Relaxed structures from a DFT study of AlH adsorbed on Al/Rh-terminated RhAl(110)

They can include metastable forms and reference structures, such as a clean host or a free molecule. Learned potentials proposed many of the starting structures, and made any amorphous part.

A slab (Al33HRh32), relaxed in rev-vdW-DF2 with the first 32 atoms held:
66
Lattice="10.3569 0 0 -3.4523 9.7646 0 0 0 22.5" pbc="T T F"
Rh 0.863 1.221 6
Al 3.452 1.221 6
Rh 6.042 1.221 6
Al 8.631 1.221 6
Al 0 3.662 6
Rh 2.589 3.662 6
Al 5.178 3.662 6
Rh 7.768 3.662 6
Rh -0.863 6.103 6
Al 1.726 6.103 6
Rh 4.315 6.103 6
Al 6.905 6.103 6
Al -1.726 8.544 6
Rh 0.863 8.544 6
Al 3.452 8.544 6
Rh 6.042 8.544 6
Al 0 0 8.114
Rh 2.589 0 8.114
Al 5.178 0 8.114
Rh 7.768 0 8.114
Rh -0.863 2.441 8.114
Al 1.726 2.441 8.114
Rh 4.315 2.441 8.114
Al 6.905 2.441 8.114
Al -1.726 4.882 8.114
Rh 0.863 4.882 8.114
Al 3.452 4.882 8.114
Rh 6.042 4.882 8.114
Rh -2.589 7.324 8.114
Al 0 7.324 8.114
Rh 2.589 7.324 8.114
Al 5.179 7.324 8.114
Rh 0.849 1.226 10.192
Al 3.457 1.217 10.244
Rh 6.048 1.217 10.186
Rh 2.58 3.673 10.192
Al 5.178 3.662 10.244
Rh 7.777 3.651 10.192
Rh -0.85 6.098 10.192
Rh 4.309 6.106 10.186
Al 6.9 6.106 10.244
Al -1.726 8.544 10.244
Rh 0.868 8.539 10.186
Rh 6.036 8.549 10.186
Al 8.624 1.211 10.251
Al 0 3.662 10.266
Al 1.733 6.112 10.251
Al 3.452 8.544 10.258
Rh 4.335 2.439 12.244
Rh 6.021 4.884 12.244
Rh 7.759 7.342 12.244
Rh -0.854 9.746 12.244
Rh 7.776 0.012 12.266
Rh -0.847 2.463 12.331
Rh 0.847 4.86 12.331
Rh 2.581 7.312 12.266
Al 5.178 0 12.432
Al 1.779 2.404 12.375
Al 8.578 4.92 12.375
Al 5.179 7.323 12.432
Al 0.004 0.019 12.478
Al 6.921 2.452 12.478
Al 3.435 4.872 12.478
Al -0.004 7.304 12.478
Al 0 3.662 14.295
H 0 3.662 15.887

A slab (Al33HRh32), relaxed in rev-vdW-DF2 with the first 32 atoms held:
66
Lattice="10.3569 0 0 -3.4523 9.7646 0 0 0 22.5" pbc="T T F"
Rh 0.863 1.221 6
Al 3.452 1.221 6
Rh 6.042 1.221 6
Al 8.631 1.221 6
Al 0 3.662 6
Rh 2.589 3.662 6
Al 5.178 3.662 6
Rh 7.768 3.662 6
Rh -0.863 6.103 6
Al 1.726 6.103 6
Rh 4.315 6.103 6
Al 6.905 6.103 6
Al -1.726 8.544 6
Rh 0.863 8.544 6
Al 3.452 8.544 6
Rh 6.042 8.544 6
Al 0 0 8.114
Rh 2.589 0 8.114
Al 5.178 0 8.114
Rh 7.768 0 8.114
Rh -0.863 2.441 8.114
Al 1.726 2.441 8.114
Rh 4.315 2.441 8.114
Al 6.905 2.441 8.114
Al -1.726 4.882 8.114
Rh 0.863 4.882 8.114
Al 3.452 4.882 8.114
Rh 6.042 4.882 8.114
Rh -2.589 7.324 8.114
Al 0 7.324 8.114
Rh 2.589 7.324 8.114
Al 5.179 7.324 8.114
Rh 0.884 1.21 10.201
Al 3.467 1.241 10.239
Rh 6.04 1.222 10.182
Al 8.623 1.223 10.241
Al 0 3.663 10.242
Rh 2.593 3.659 10.182
Rh 7.765 3.665 10.181
Rh -0.9 6.125 10.207
Al 1.731 6.097 10.241
Rh 4.321 6.1 10.181
Al 6.887 6.078 10.243
Al 3.454 8.545 10.242
Rh 6.076 8.516 10.208
Rh 0.847 8.559 10.201
Al 5.175 3.657 10.258
Al -1.722 8.549 10.262
Rh 9.487 2.456 12.244
Rh 0.868 4.867 12.243
Rh 2.608 7.318 12.243
Rh 4.303 9.761 12.244
Rh 4.306 2.423 12.267
Rh 6.039 4.874 12.26
Rh -0.866 9.761 12.336
Al 10.284 0.06 12.354
Al -1.712 4.855 12.435
Al 0.083 7.272 12.352
Al 5.148 7.327 12.435
Rh 7.74 7.287 12.409
Al 5.198 0 12.463
Al 6.9 2.433 12.452
Al 1.721 2.459 12.464
Al 3.447 4.875 12.452
H 7.55 7.013 14.049
Al -1.665 8.627 14.25
